Relaxed crystal structures

BaCoSi2 (Cmcm), relaxed in r2SCAN:
{"group": "Cmcm", "cell": {"a": 4.697, "b": 17.303, "c": 4.091}, "sites": [["Ba", "4c", 0, 0.1065, 0.25], ["Co", "4c", 0, 0.3189, 0.25], ["Si", "4c", 0, 0.459, 0.25], ["Si", "4c", 0, 0.7454, 0.25]]}

BaSrCuSi (R3m), relaxed in r2SCAN:
{"group": "R3m", "cell": {"a": 4.296, "c": 25.585}, "sites": [["Ba", "3a", 0, 0, 0], ["Sr", "3a", 0, 0, 0.1659], ["Cu", "3a", 0, 0, 0.4208], ["Si", "3a", 0, 0, 0.753]]}

BaSrCuSi (Amm2), relaxed in r2SCAN:
{"group": "Amm2", "cell": {"a": 4.37, "b": 4.872, "c": 11.387}, "sites": [["Sr", "2a", 0, 0, 0], ["Ba", "2b", 0.5, 0, 0.2848], ["Cu", "2a", 0, 0, 0.6677], ["Si", "2b", 0.5, 0, 0.5871]]}

BaSrCuSi (R3m), relaxed in PBEsol:
{"group": "R3m", "cell": {"a": 4.217, "c": 25.096}, "sites": [["Ba", "3a", 0, 0, 0], ["Sr", "3a", 0, 0, 0.1693], ["Cu", "3a", 0, 0, 0.4222], ["Si", "3a", 0, 0, 0.7545]]}

La2RhSi (Amm2), relaxed in r2SCAN:
{"group": "Amm2", "cell": {"a": 4.297, "b": 4.497, "c": 10.39}, "sites": [["La", "2a", 0, 0, 0], ["La", "2b", 0.5, 0, 0.288], ["Rh", "2a", 0, 0, 0.7143], ["Si", "2b", 0.5, 0, 0.5886]]}

SrRhSi2 (P21/m), relaxed in r2SCAN:
{"group": "P2_1/m", "cell": {"a": 4.625, "b": 4.05, "c": 8.422, "beta": 101.87}, "sites": [["Sr", "2e", 0.0812, 0.25, 0.1971], ["Rh", "2e", 0.3773, 0.25, 0.6095], ["Si", "2e", 0.4719, 0.25, 0.912], ["Si", "2e", 0.8317, 0.25, 0.5124]]}
